Relaxed structures from a DFT study of these cases:
- bis(ethylcyclopentadienyl)ruthenium adsorbed on a full inhibitor layer of benzenethiol (bound by PhSH → C6H5* + S* + ½ H2; 1.9 per nm²) on bare Ru(0001)
- the reaction [S]* + Ru(EtCp)2 → EtCp* + [S]Ru(EtCp) (Ru(EtCp)2 = bis(ethylcyclopentadienyl)ruthenium) at a full inhibitor layer of benzenethiol (bound by PhSH → C6H5* + S* + ½ H2; 1.9 per nm²) on bare Ru(0001)
- the reaction Ru(EtCp)2 → C14H17Ru* + H* (by C-H scission; Ru(EtCp)2 = bis(ethylcyclopentadienyl)ruthenium) at a full inhibitor layer of benzenethiol (bound by PhSH → C6H5* + S* + ½ H2; 1.9 per nm²) on bare Ru(0001)
- bis(ethylcyclopentadienyl)ruthenium adsorbed on a full inhibitor layer of benzenethiol (bound by PhSH → C6H5* + S* + ½ H2; 1.9 per nm²), less one molecule per cell, on bare Ru(0001)
- the reaction Ru(EtCp)2 → C14H17Ru* + H* (by C-H scission; Ru(EtCp)2 = bis(ethylcyclopentadienyl)ruthenium) at a full inhibitor layer of benzenethiol (bound by PhSH → C6H5* + S* + ½ H2; 1.9 per nm²), less one molecule per cell, on bare Ru(0001)

They can include metastable forms and reference structures, such as a clean host or a free molecule. Learned potentials proposed many of the starting structures, and made any amorphous part.

A slab (C18H15Ru100S3), relaxed in r2SCAN+rVV10 with the first 50 atoms held:
136
Lattice="13.485 0 0 -6.7425 11.6784 0 0 0 22.5" pbc="T T F"
Ru 0 1.557 6
Ru 2.697 1.557 6
Ru 5.394 1.557 6
Ru 8.091 1.557 6
Ru 10.788 1.557 6
Ru -1.349 3.893 6
Ru 1.348 3.893 6
Ru 4.045 3.893 6
Ru 6.742 3.893 6
Ru 9.439 3.893 6
Ru -2.697 6.229 6
Ru 0 6.229 6
Ru 2.697 6.229 6
Ru 5.394 6.229 6
Ru 8.091 6.229 6
Ru -4.046 8.564 6
Ru -1.349 8.564 6
Ru 1.348 8.564 6
Ru 4.045 8.564 6
Ru 6.742 8.564 6
Ru -5.394 10.9 6
Ru -2.697 10.9 6
Ru 0 10.9 6
Ru 2.697 10.9 6
Ru 5.394 10.9 6
Ru 1.348 0.779 8.126
Ru 4.045 0.779 8.126
Ru 6.742 0.779 8.126
Ru 9.439 0.779 8.126
Ru 12.136 0.779 8.126
Ru 0 3.114 8.126
Ru 2.697 3.114 8.126
Ru 5.394 3.114 8.126
Ru 8.091 3.114 8.126
Ru 10.788 3.114 8.126
Ru -1.349 5.45 8.126
Ru 1.348 5.45 8.126
Ru 4.045 5.45 8.126
Ru 6.742 5.45 8.126
Ru 9.439 5.45 8.126
Ru -2.697 7.786 8.126
Ru 0 7.786 8.126
Ru 2.697 7.786 8.126
Ru 5.394 7.786 8.126
Ru 8.091 7.786 8.126
Ru -4.046 10.121 8.126
Ru -1.349 10.121 8.126
Ru 1.348 10.121 8.126
Ru 4.045 10.121 8.126
Ru 6.742 10.121 8.126
Ru -0.012 1.573 10.234
Ru 2.691 1.566 10.224
Ru 5.396 1.57 10.239
Ru 8.089 1.559 10.239
Ru 10.791 1.56 10.226
Ru 6.745 3.898 10.241
Ru 9.441 3.878 10.215
Ru -2.7 6.233 10.243
Ru 2.686 6.23 10.23
Ru -4.043 8.559 10.245
Ru -1.351 8.574 10.245
Ru 1.353 8.553 10.232
Ru -0.005 10.903 10.222
Ru 2.707 10.899 10.245
Ru -1.352 3.903 10.274
Ru 1.361 3.89 10.261
Ru 4.044 3.884 10.258
Ru 0.004 6.222 10.253
Ru 5.397 6.243 10.259
Ru 8.094 6.231 10.254
Ru 4.04 8.55 10.252
Ru 6.742 8.566 10.285
Ru -5.383 10.888 10.259
Ru -2.709 10.891 10.264
Ru 5.404 10.899 10.251
Ru 1.273 0.794 12.34
Ru 4.06 0.794 12.307
Ru 6.758 0.753 12.319
Ru 9.443 0.801 12.312
Ru 12.119 0.776 12.307
Ru 0.01 3.148 12.293
Ru 5.421 3.128 12.332
Ru 8.086 3.132 12.326
Ru 10.778 3.154 12.342
Ru -1.331 5.443 12.298
Ru 1.351 5.475 12.294
Ru 4.016 5.451 12.269
Ru 6.74 5.454 12.308
Ru 9.466 5.471 12.326
Ru -2.644 7.8 12.337
Ru 0.048 7.757 12.276
Ru 8.11 7.816 12.345
Ru -1.32 10.115 12.323
Ru 1.35 10.131 12.278
Ru 4.057 10.099 12.323
Ru 6.739 10.133 12.296
Ru 2.688 3.116 12.375
Ru 2.675 7.772 12.366
Ru 5.393 7.771 12.358
Ru -4.043 10.159 12.395
S 10.79 1.578 14.048
C 9.676 6.581 14.027
C 3.73 8.293 14.046
C -4.134 11.475 14.009
S 6.767 3.941 14.067
S 0.063 10.854 14.058
C 1.312 0.342 14.4
C 3.766 0.593 14.417
H -1.678 6.142 14.381
C 1.173 1.764 14.483
C 2.341 2.624 14.543
H 4.527 6.294 14.491
C -2.474 6.904 14.452
H 2.86 10.264 14.456
C 3.615 1.997 14.614
H 7.6 6.953 14.577
C 8.62 7.328 14.643
C 4.653 7.368 14.648
C 3.714 9.609 14.624
H -6.242 11.369 14.721
H 4.651 0.103 14.802
H 0.214 2.178 14.794
H 4.46 2.565 14.985
H 2.222 3.614 14.97
C -2.223 7.995 15.313
C -4.584 8.387 15.516
H -1.201 8.215 15.602
C 4.61 9.983 15.631
C 5.49 7.753 15.704
C -3.275 8.744 15.819
H 8.078 8.936 15.955
H 4.547 10.988 16.035
H 6.097 6.998 16.193
C 5.501 9.063 16.167
H -3.075 9.59 16.465
H 6.139 9.344 16.996

A slab (C18H15Ru100S3), relaxed in r2SCAN+rVV10 with the first 50 atoms held:
136
Lattice="13.485 0 0 -6.7425 11.6784 0 0 0 22.5" pbc="T T F"
Ru 0 1.557 6
Ru 2.697 1.557 6
Ru 5.394 1.557 6
Ru 8.091 1.557 6
Ru 10.788 1.557 6
Ru -1.349 3.893 6
Ru 1.348 3.893 6
Ru 4.045 3.893 6
Ru 6.742 3.893 6
Ru 9.439 3.893 6
Ru -2.697 6.229 6
Ru 0 6.229 6
Ru 2.697 6.229 6
Ru 5.394 6.229 6
Ru 8.091 6.229 6
Ru -4.046 8.564 6
Ru -1.349 8.564 6
Ru 1.348 8.564 6
Ru 4.045 8.564 6
Ru 6.742 8.564 6
Ru -5.394 10.9 6
Ru -2.697 10.9 6
Ru 0 10.9 6
Ru 2.697 10.9 6
Ru 5.394 10.9 6
Ru 1.348 0.779 8.126
Ru 4.045 0.779 8.126
Ru 6.742 0.779 8.126
Ru 9.439 0.779 8.126
Ru 12.136 0.779 8.126
Ru 0 3.114 8.126
Ru 2.697 3.114 8.126
Ru 5.394 3.114 8.126
Ru 8.091 3.114 8.126
Ru 10.788 3.114 8.126
Ru -1.349 5.45 8.126
Ru 1.348 5.45 8.126
Ru 4.045 5.45 8.126
Ru 6.742 5.45 8.126
Ru 9.439 5.45 8.126
Ru -2.697 7.786 8.126
Ru 0 7.786 8.126
Ru 2.697 7.786 8.126
Ru 5.394 7.786 8.126
Ru 8.091 7.786 8.126
Ru -4.046 10.121 8.126
Ru -1.349 10.121 8.126
Ru 1.348 10.121 8.126
Ru 4.045 10.121 8.126
Ru 6.742 10.121 8.126
Ru 10.787 1.55 10.217
Ru -0.007 1.568 10.23
Ru 2.693 1.561 10.221
Ru 5.394 1.568 10.237
Ru 8.094 1.559 10.235
Ru 6.742 3.89 10.235
Ru 9.433 3.895 10.234
Ru -2.706 6.228 10.25
Ru 0.013 6.221 10.233
Ru 2.685 6.231 10.247
Ru 8.089 6.23 10.234
Ru 1.348 8.548 10.245
Ru 4.03 8.549 10.236
Ru -1.342 8.569 10.243
Ru 6.746 8.57 10.24
Ru -0.007 10.897 10.23
Ru 2.701 10.893 10.239
Ru 5.409 10.897 10.234
Ru -1.35 3.906 10.252
Ru 1.354 3.89 10.251
Ru 4.044 3.872 10.265
Ru 5.39 6.225 10.251
Ru -4.045 8.568 10.252
Ru -5.392 10.884 10.279
Ru -2.706 10.889 10.272
Ru 1.281 0.78 12.303
Ru 4.07 0.791 12.33
Ru 6.763 0.763 12.299
Ru 9.449 0.786 12.309
Ru 12.115 0.8 12.294
Ru 0.002 3.119 12.276
Ru 5.426 3.122 12.339
Ru 8.095 3.116 12.324
Ru 10.779 3.092 12.287
Ru -1.323 5.412 12.329
Ru 4.018 5.434 12.273
Ru 6.778 5.436 12.295
Ru 1.389 5.457 12.296
Ru -0.001 7.74 12.346
Ru 8.078 7.801 12.277
Ru -2.728 7.852 12.35
Ru -1.305 10.129 12.34
Ru 1.362 10.13 12.29
Ru 4.033 10.106 12.293
Ru 2.692 3.109 12.355
Ru 9.446 5.438 12.364
Ru 5.423 7.695 12.364
Ru 2.654 7.754 12.394
Ru 6.706 10.072 12.37
Ru -4.065 10.166 12.407
C -2.929 6.03 13.99
C 3.819 8.29 13.992
C -4.127 11.519 14.031
S 10.782 1.607 14.059
S 6.79 3.941 14.065
S 0.126 10.941 14.055
C 3.834 0.529 14.445
C 1.386 0.553 14.39
C -1.714 5.343 14.424
C -3.037 7.418 14.426
C 4.886 7.392 14.4
C 3.965 9.689 14.397
C 1.401 1.981 14.474
C 2.637 2.71 14.537
C -0.523 6.113 14.545
C -0.547 7.55 14.517
C 6.21 7.922 14.481
C 6.429 9.361 14.539
C 3.839 1.938 14.61
C -1.85 8.177 14.569
C 5.282 10.195 14.612
H 4.684 6.364 14.697
H 0.52 0.03 14.762
H 0.481 2.487 14.773
H -1.752 4.317 14.769
H 7.013 7.261 14.799
H -3.982 7.822 14.775
H 3.116 10.238 14.789
H -2.065 11.643 14.819
H 0.397 5.624 14.865
H 0.294 8.085 14.948
H -1.919 9.192 14.94
H 4.74 2.414 14.978
H 2.634 3.709 14.96
H 7.36 9.703 14.98
H 5.378 11.201 14.998

A slab (C25H24Ru100S2), relaxed in r2SCAN+rVV10 with the first 50 atoms held:
151
Lattice="13.485 0 0 -6.7425 11.6784 0 0 0 27.5" pbc="T T F"
Ru 0 1.557 6
Ru 2.697 1.557 6
Ru 5.394 1.557 6
Ru 8.091 1.557 6
Ru 10.788 1.557 6
Ru -1.349 3.893 6
Ru 1.348 3.893 6
Ru 4.045 3.893 6
Ru 6.742 3.893 6
Ru 9.439 3.893 6
Ru -2.697 6.229 6
Ru 0 6.229 6
Ru 2.697 6.229 6
Ru 5.394 6.229 6
Ru 8.091 6.229 6
Ru -4.046 8.564 6
Ru -1.349 8.564 6
Ru 1.348 8.564 6
Ru 4.045 8.564 6
Ru 6.742 8.564 6
Ru -5.394 10.9 6
Ru -2.697 10.9 6
Ru 0 10.9 6
Ru 2.697 10.9 6
Ru 5.394 10.9 6
Ru 1.348 0.779 8.126
Ru 4.045 0.779 8.126
Ru 6.742 0.779 8.126
Ru 9.439 0.779 8.126
Ru 12.136 0.779 8.126
Ru 0 3.114 8.126
Ru 2.697 3.114 8.126
Ru 5.394 3.114 8.126
Ru 8.091 3.114 8.126
Ru 10.788 3.114 8.126
Ru -1.349 5.45 8.126
Ru 1.348 5.45 8.126
Ru 4.045 5.45 8.126
Ru 6.742 5.45 8.126
Ru 9.439 5.45 8.126
Ru -2.697 7.786 8.126
Ru 0 7.786 8.126
Ru 2.697 7.786 8.126
Ru 5.394 7.786 8.126
Ru 8.091 7.786 8.126
Ru -4.046 10.121 8.126
Ru -1.349 10.121 8.126
Ru 1.348 10.121 8.126
Ru 4.045 10.121 8.126
Ru 6.742 10.121 8.126
Ru 0.003 1.559 10.246
Ru 2.694 1.559 10.244
Ru 10.791 1.552 10.222
Ru -1.35 3.899 10.245
Ru 1.356 3.889 10.248
Ru 6.74 3.893 10.239
Ru 9.424 3.89 10.248
Ru 0.013 6.223 10.223
Ru 8.087 6.22 10.245
Ru -4.048 8.55 10.227
Ru -1.342 8.567 10.229
Ru 1.344 8.553 10.231
Ru 4.034 8.55 10.242
Ru -5.381 10.897 10.247
Ru -2.702 10.897 10.247
Ru 0.003 10.906 10.237
Ru 2.697 10.903 10.23
Ru 5.41 10.9 10.242
Ru 5.393 1.568 10.267
Ru 8.088 1.572 10.257
Ru 4.046 3.888 10.261
Ru -2.709 6.217 10.253
Ru 2.685 6.229 10.257
Ru 5.388 6.242 10.256
Ru 6.731 8.566 10.275
Ru 4.013 0.8 12.324
Ru 6.754 0.765 12.318
Ru 9.457 0.787 12.317
Ru 12.128 0.785 12.293
Ru 0.044 3.114 12.272
Ru 2.665 3.124 12.294
Ru 5.403 3.101 12.339
Ru 10.793 3.087 12.298
Ru -1.312 5.404 12.326
Ru 1.382 5.418 12.293
Ru 4.01 5.442 12.293
Ru 6.764 5.485 12.307
Ru -0.006 7.745 12.337
Ru -2.72 7.841 12.332
Ru 2.705 7.788 12.35
Ru 5.362 7.81 12.332
Ru 8.071 7.819 12.282
Ru -4.029 10.139 12.321
Ru -1.323 10.123 12.306
Ru 1.367 10.117 12.288
Ru 4.059 10.106 12.295
Ru 6.773 10.126 12.3
Ru 1.309 0.784 12.356
Ru 8.063 3.14 12.417
Ru 9.455 5.436 12.359
C -2.898 6.043 13.968
S 0.068 10.87 14.027
C -4.243 11.22 14.044
S 10.828 1.561 14.062
H 3.591 10.259 14.075
C 3.485 8.044 14.243
C 5.612 4.616 14.327
H 7.115 10.669 14.3
C 6.904 5.264 14.422
C -1.688 5.353 14.418
C -3.021 7.426 14.413
C -5.62 11.493 14.375
C 5.783 3.191 14.471
C -0.498 6.125 14.537
C -0.531 7.562 14.507
C 4.075 9.309 14.505
C 7.884 4.185 14.565
H 4.681 5.119 14.568
C -1.836 8.185 14.566
C 7.214 2.941 14.682
H -2.215 11.647 14.736
C 3.485 0.271 14.785
H -1.721 4.327 14.765
H -3.973 7.828 14.75
H 5.027 2.563 14.918
H 0.42 5.636 14.858
H 7.036 6.239 14.878
H 0.311 8.101 14.93
H -1.909 9.199 14.938
H 8.879 4.349 14.951
C 0.78 0.885 15.237
H 3.097 6.132 15.16
H 8.598 1.397 15.302
C 3.6 7.089 15.274
H -0.267 1.096 15.426
C 7.674 1.871 15.634
H 6.917 1.087 15.665
C 3.109 1.229 15.731
C 4.809 9.574 15.669
H 5.212 10.568 15.833
C 1.775 1.586 15.905
H 3.868 1.7 16.346
C 4.312 7.351 16.438
H 1.504 2.376 16.595
C 4.945 8.582 16.626
C 7.864 2.444 17.042
H 8.693 3.154 17.074
H 4.371 6.592 17.211
H 6.965 2.965 17.382
H 5.504 8.775 17.534
H 8.08 1.641 17.749

A molecule (C7H9RuS, net moment 1 μB), relaxed in r2SCAN+rVV10:
18
C7H9RuS
S -1.871 1.717 -3.092
Ru -0.898 1.404 -1.299
C -1.058 0.549 0.672
C -0.004 -0.108 -0.051
C 0.088 -1.566 -0.354
C 0.78 -2.331 0.778
C 0.977 0.894 -0.368
C 0.526 2.152 0.144
C -0.735 1.938 0.789
H -1.959 0.075 1.031
H -0.916 -1.966 -0.514
H 0.636 -1.707 -1.289
H 1.793 -1.958 0.938
H 0.842 -3.394 0.544
H 0.233 -2.22 1.715
H 1.882 0.726 -0.932
H 1.03 3.099 0.036
H -1.346 2.697 1.251

A slab (C26H28Ru101S2), relaxed in r2SCAN+rVV10 with the first 50 atoms held:
157
Lattice="13.485 0 0 -6.7425 11.6784 0 0 0 27.5" pbc="T T F"
Ru 0 1.557 6
Ru 2.697 1.557 6
Ru 5.394 1.557 6
Ru 8.091 1.557 6
Ru 10.788 1.557 6
Ru -1.349 3.893 6
Ru 1.348 3.893 6
Ru 4.045 3.893 6
Ru 6.742 3.893 6
Ru 9.439 3.893 6
Ru -2.697 6.229 6
Ru 0 6.229 6
Ru 2.697 6.229 6
Ru 5.394 6.229 6
Ru 8.091 6.229 6
Ru -4.046 8.564 6
Ru -1.349 8.564 6
Ru 1.348 8.564 6
Ru 4.045 8.564 6
Ru 6.742 8.564 6
Ru -5.394 10.9 6
Ru -2.697 10.9 6
Ru 0 10.9 6
Ru 2.697 10.9 6
Ru 5.394 10.9 6
Ru 1.348 0.779 8.126
Ru 4.045 0.779 8.126
Ru 6.742 0.779 8.126
Ru 9.439 0.779 8.126
Ru 12.136 0.779 8.126
Ru 0 3.114 8.126
Ru 2.697 3.114 8.126
Ru 5.394 3.114 8.126
Ru 8.091 3.114 8.126
Ru 10.788 3.114 8.126
Ru -1.349 5.45 8.126
Ru 1.348 5.45 8.126
Ru 4.045 5.45 8.126
Ru 6.742 5.45 8.126
Ru 9.439 5.45 8.126
Ru -2.697 7.786 8.126
Ru 0 7.786 8.126
Ru 2.697 7.786 8.126
Ru 5.394 7.786 8.126
Ru 8.091 7.786 8.126
Ru -4.046 10.121 8.126
Ru -1.349 10.121 8.126
Ru 1.348 10.121 8.126
Ru 4.045 10.121 8.126
Ru 6.742 10.121 8.126
Ru 0.001 1.562 10.25
Ru 8.094 1.553 10.242
Ru 10.795 1.555 10.237
Ru 1.355 3.896 10.239
Ru 6.737 3.9 10.224
Ru 9.44 3.884 10.222
Ru -2.694 6.229 10.249
Ru 8.08 6.22 10.237
Ru -4.035 8.554 10.223
Ru 4.055 8.567 10.218
Ru -5.382 10.894 10.241
Ru -2.721 10.909 10.237
Ru 0.005 10.892 10.239
Ru 2.7 10.896 10.239
Ru 2.695 1.564 10.256
Ru 5.396 1.564 10.263
Ru -1.351 3.895 10.254
Ru 4.043 3.892 10.257
Ru 0.009 6.234 10.286
Ru 2.69 6.246 10.262
Ru 5.392 6.234 10.26
Ru -1.352 8.557 10.27
Ru 1.34 8.565 10.258
Ru 6.743 8.57 10.272
Ru 5.405 10.907 10.253
Ru 4.044 0.81 12.316
Ru 6.769 0.772 12.286
Ru 9.429 0.781 12.324
Ru 12.139 0.785 12.32
Ru 2.676 3.116 12.283
Ru 5.386 3.108 12.337
Ru 8.099 3.124 12.304
Ru 10.784 3.121 12.318
Ru 0.046 3.157 12.284
Ru -1.356 5.423 12.32
Ru 1.327 5.452 12.333
Ru 3.998 5.476 12.335
Ru 6.749 5.464 12.334
Ru 9.464 5.473 12.308
Ru -2.732 7.771 12.324
Ru 2.721 7.845 12.337
Ru 5.4 7.801 12.297
Ru 8.069 7.793 12.281
Ru -4.019 10.148 12.324
Ru -1.356 10.145 12.277
Ru 4.049 10.078 12.281
Ru 6.723 10.12 12.306
Ru 1.303 0.779 12.356
Ru 1.382 10.144 12.353
Ru 0.009 7.747 12.474
S 10.794 1.558 14.047
S 6.793 3.861 14.049
C -4.249 11.253 14.036
C -0.304 9.45 14.051
H -1.23 10.134 14.134
H 4.571 4.852 14.234
C -3.529 6.139 14.204
H 8.448 7.761 14.298
H 7.127 10.653 14.322
C -5.612 11.468 14.443
H 7.16 0.416 14.522
C 0.991 10.012 14.48
H 4.538 0.167 14.579
Ru 2.162 6.888 14.558
H 5.757 7.271 14.648
C -0.511 8.147 14.626
C 3.476 0.37 14.715
H -2.12 4.561 14.703
C 3.796 5.364 14.826
C -4.15 7.281 14.76
H -1.503 7.767 14.809
H 2.164 3.823 14.882
C -2.587 5.485 15.042
C 0.934 11.359 15.181
H 8.683 0.086 15.305
C 2.6 4.722 15.294
C 1.595 8.905 15.293
H 4.545 9.335 15.319
C 0.791 0.78 15.395
C 0.584 7.902 15.543
C 4.042 6.529 15.645
H -0.251 0.908 15.667
C 3.123 1.308 15.684
C 5.298 7.336 15.651
C 1.784 1.526 16.009
C -3.836 7.773 16.03
H 2.327 9.183 16.042
C 5.149 8.794 16.054
H 6.129 9.273 16.1
H 3.905 1.875 16.179
C -2.303 5.944 16.32
H 6.015 6.832 16.314
C 2.11 5.453 16.386
H -4.339 8.659 16.402
H -0.815 10.921 16.414
H 0.396 7.42 16.495
C 0.195 11.327 16.521
C 2.977 6.567 16.596
H 1.518 2.267 16.754
C -2.911 7.099 16.814
H 6.856 0.656 16.934
H 1.202 5.241 16.93
H -1.603 5.392 16.939
H 4.684 8.903 17.037
H 0.725 10.706 17.247
H 2.848 7.324 17.357
H -2.677 7.459 17.81

A slab (C26H28Ru101S2), relaxed in r2SCAN+rVV10 with the first 50 atoms held:
157
Lattice="13.485 0 0 -6.7425 11.6784 0 0 0 27.5" pbc="T T F"
Ru 0 1.557 6
Ru 2.697 1.557 6
Ru 5.394 1.557 6
Ru 8.091 1.557 6
Ru 10.788 1.557 6
Ru -1.349 3.893 6
Ru 1.348 3.893 6
Ru 4.045 3.893 6
Ru 6.742 3.893 6
Ru 9.439 3.893 6
Ru -2.697 6.229 6
Ru 0 6.229 6
Ru 2.697 6.229 6
Ru 5.394 6.229 6
Ru 8.091 6.229 6
Ru -4.046 8.564 6
Ru -1.349 8.564 6
Ru 1.348 8.564 6
Ru 4.045 8.564 6
Ru 6.742 8.564 6
Ru -5.394 10.9 6
Ru -2.697 10.9 6
Ru 0 10.9 6
Ru 2.697 10.9 6
Ru 5.394 10.9 6
Ru 1.348 0.779 8.126
Ru 4.045 0.779 8.126
Ru 6.742 0.779 8.126
Ru 9.439 0.779 8.126
Ru 12.136 0.779 8.126
Ru 0 3.114 8.126
Ru 2.697 3.114 8.126
Ru 5.394 3.114 8.126
Ru 8.091 3.114 8.126
Ru 10.788 3.114 8.126
Ru -1.349 5.45 8.126
Ru 1.348 5.45 8.126
Ru 4.045 5.45 8.126
Ru 6.742 5.45 8.126
Ru 9.439 5.45 8.126
Ru -2.697 7.786 8.126
Ru 0 7.786 8.126
Ru 2.697 7.786 8.126
Ru 5.394 7.786 8.126
Ru 8.091 7.786 8.126
Ru -4.046 10.121 8.126
Ru -1.349 10.121 8.126
Ru 1.348 10.121 8.126
Ru 4.045 10.121 8.126
Ru 6.742 10.121 8.126
Ru 8.098 1.549 10.242
Ru -0.005 1.567 10.237
Ru 2.698 1.562 10.23
Ru 10.787 1.556 10.231
Ru 6.741 3.9 10.235
Ru 9.447 3.893 10.243
Ru -2.697 6.244 10.234
Ru 2.69 6.229 10.241
Ru 8.091 6.232 10.248
Ru -4.046 8.565 10.231
Ru -1.349 8.574 10.218
Ru 1.342 8.574 10.205
Ru -0.001 10.897 10.24
Ru 2.705 10.894 10.25
Ru 5.399 1.572 10.251
Ru -1.347 3.894 10.261
Ru 1.362 3.892 10.272
Ru 4.049 3.888 10.268
Ru 0.007 6.228 10.262
Ru 5.394 6.228 10.253
Ru 4.045 8.561 10.251
Ru 6.743 8.564 10.274
Ru -5.386 10.889 10.259
Ru -2.718 10.901 10.26
Ru 5.403 10.884 10.258
Ru 1.279 0.786 12.336
Ru 4.087 0.777 12.307
Ru 6.772 0.765 12.285
Ru 9.445 0.776 12.317
Ru 12.131 0.751 12.3
Ru 0.009 3.134 12.291
Ru 5.431 3.133 12.332
Ru 8.105 3.113 12.298
Ru 10.794 3.088 12.315
Ru -1.351 5.434 12.309
Ru 1.371 5.447 12.307
Ru 4 5.513 12.32
Ru 6.767 5.452 12.318
Ru 9.503 5.454 12.346
Ru -2.739 7.811 12.303
Ru 0.026 7.76 12.328
Ru 2.694 7.776 12.293
Ru 5.356 7.765 12.342
Ru 8.076 7.811 12.307
Ru -1.355 10.096 12.293
Ru 1.366 10.146 12.329
Ru 4.063 10.057 12.328
Ru 6.717 10.097 12.306
Ru 2.7 3.109 12.37
Ru -4.047 10.148 12.402
C -4.095 11.458 14.021
S 10.831 1.532 14.056
S 6.843 3.882 14.056
C -3.381 7 14.059
C -0.095 9.341 14.081
H -1.706 5.508 14.168
H -1.127 9.791 14.223
C -2.825 5.7 14.324
C 1.374 0.385 14.407
H 6.943 0.429 14.441
C 3.835 0.546 14.414
C 1.282 1.809 14.491
C 2.473 2.628 14.549
C 0.075 7.953 14.495
C 1.081 10.128 14.478
C 3.728 1.958 14.604
H 6.47 6.934 14.614
Ru 3.56 7.613 14.577
H -6.204 11.451 14.728
H 4.703 0.037 14.811
H 0.334 2.253 14.797
H -0.776 7.391 14.861
H -4.732 8.497 14.86
H 4.596 2.497 14.967
H 2.393 3.625 14.972
H 4.719 4.933 15.044
C 9.112 7.475 14.967
H 8.546 0.367 15.14
C 0.862 11.492 15.097
C 5.576 6.998 15.216
C 1.935 9.186 15.24
H 6.519 9.523 15.19
C 1.327 7.907 15.266
C 10.163 4.9 15.39
C 4.669 5.922 15.473
H 10.596 3.921 15.562
H 4.446 10.826 15.598
C 8.683 6.694 16.026
C 5.192 8.127 16.019
H 2.54 9.598 16.033
H 1.393 7.216 16.092
C 5.971 9.396 16.132
C 9.171 5.392 16.209
C 3.723 6.379 16.427
C 5.135 10.633 16.423
H -0.719 10.864 16.468
C 0.212 11.437 16.481
H 5.768 11.514 16.538
H 7.952 7.089 16.723
H 6.733 0.765 16.843
H 2.904 5.8 16.824
C 4.056 7.719 16.775
H 6.73 9.266 16.916
H 8.792 4.78 17.02
H 0.88 10.96 17.202
H 4.56 10.523 17.345
H 3.506 8.332 17.473

A slab (C12H10Ru100S2), relaxed in r2SCAN+rVV10 with the first 50 atoms held:
124
Lattice="13.485 0 0 -6.7425 11.6784 0 0 0 22.5" pbc="T T F"
Ru 0 1.557 6
Ru 2.697 1.557 6
Ru 5.394 1.557 6
Ru 8.091 1.557 6
Ru 10.788 1.557 6
Ru -1.349 3.893 6
Ru 1.348 3.893 6
Ru 4.045 3.893 6
Ru 6.742 3.893 6
Ru 9.439 3.893 6
Ru -2.697 6.229 6
Ru 0 6.229 6
Ru 2.697 6.229 6
Ru 5.394 6.229 6
Ru 8.091 6.229 6
Ru -4.046 8.564 6
Ru -1.349 8.564 6
Ru 1.348 8.564 6
Ru 4.045 8.564 6
Ru 6.742 8.564 6
Ru -5.394 10.9 6
Ru -2.697 10.9 6
Ru 0 10.9 6
Ru 2.697 10.9 6
Ru 5.394 10.9 6
Ru 1.348 0.779 8.126
Ru 4.045 0.779 8.126
Ru 6.742 0.779 8.126
Ru 9.439 0.779 8.126
Ru 12.136 0.779 8.126
Ru 0 3.114 8.126
Ru 2.697 3.114 8.126
Ru 5.394 3.114 8.126
Ru 8.091 3.114 8.126
Ru 10.788 3.114 8.126
Ru -1.349 5.45 8.126
Ru 1.348 5.45 8.126
Ru 4.045 5.45 8.126
Ru 6.742 5.45 8.126
Ru 9.439 5.45 8.126
Ru -2.697 7.786 8.126
Ru 0 7.786 8.126
Ru 2.697 7.786 8.126
Ru 5.394 7.786 8.126
Ru 8.091 7.786 8.126
Ru -4.046 10.121 8.126
Ru -1.349 10.121 8.126
Ru 1.348 10.121 8.126
Ru 4.045 10.121 8.126
Ru 6.742 10.121 8.126
Ru -0.01 1.567 10.235
Ru 2.694 1.561 10.226
Ru 5.397 1.566 10.236
Ru 10.786 1.555 10.231
Ru 4.037 3.889 10.25
Ru 6.74 3.9 10.243
Ru 2.689 6.234 10.248
Ru 5.391 6.234 10.249
Ru -4.036 8.555 10.238
Ru -1.335 8.575 10.219
Ru -5.386 10.887 10.246
Ru 0.001 10.896 10.241
Ru 5.4 10.897 10.247
Ru 8.096 1.552 10.254
Ru -1.353 3.898 10.26
Ru 1.357 3.888 10.258
Ru 9.439 3.887 10.259
Ru -2.69 6.248 10.251
Ru 0.002 6.232 10.266
Ru 8.087 6.231 10.269
Ru 1.355 8.561 10.255
Ru 4.041 8.557 10.257
Ru 6.739 8.566 10.266
Ru -2.702 10.889 10.261
Ru 2.698 10.899 10.251
Ru 6.769 0.723 12.284
Ru 1.28 0.782 12.332
Ru 4.089 0.777 12.318
Ru 12.135 0.752 12.32
Ru -0.003 3.147 12.291
Ru 5.4 3.118 12.316
Ru 8.082 3.114 12.327
Ru 10.785 3.113 12.332
Ru -1.318 5.444 12.296
Ru 9.491 5.448 12.335
Ru 1.351 5.463 12.303
Ru 4.005 5.489 12.289
Ru 6.721 5.472 12.338
Ru 0.011 7.777 12.298
Ru 2.693 7.783 12.311
Ru 5.379 7.779 12.302
Ru 8.077 7.799 12.346
Ru -1.313 10.09 12.29
Ru 1.346 10.127 12.3
Ru 4.045 10.073 12.296
Ru 6.698 10.115 12.29
Ru 9.39 0.75 12.362
Ru 2.697 3.109 12.365
Ru -2.708 7.817 12.357
Ru -4.029 10.152 12.371
S 10.791 1.534 14.042
S 6.733 3.897 14.041
C -4.077 11.415 14.01
C -3.64 7.142 14.051
C 1.399 0.351 14.404
C 3.866 0.46 14.427
H -2.283 5.456 14.432
C 1.335 1.773 14.505
C 2.543 2.57 14.535
H -4.928 8.839 14.54
C 3.79 1.869 14.607
C -3.301 5.842 14.562
C 8.699 7.765 14.656
H -6.18 11.421 14.739
H 0.404 2.237 14.827
H -2.011 11.596 14.791
H 4.658 2.402 14.974
H 2.489 3.559 14.979
C 9.393 5.201 15.53
C 7.924 7.096 15.609
H 9.699 4.226 15.894
C 8.253 5.813 16.031
H 7.07 7.608 16.042
H 7.645 5.307 16.769
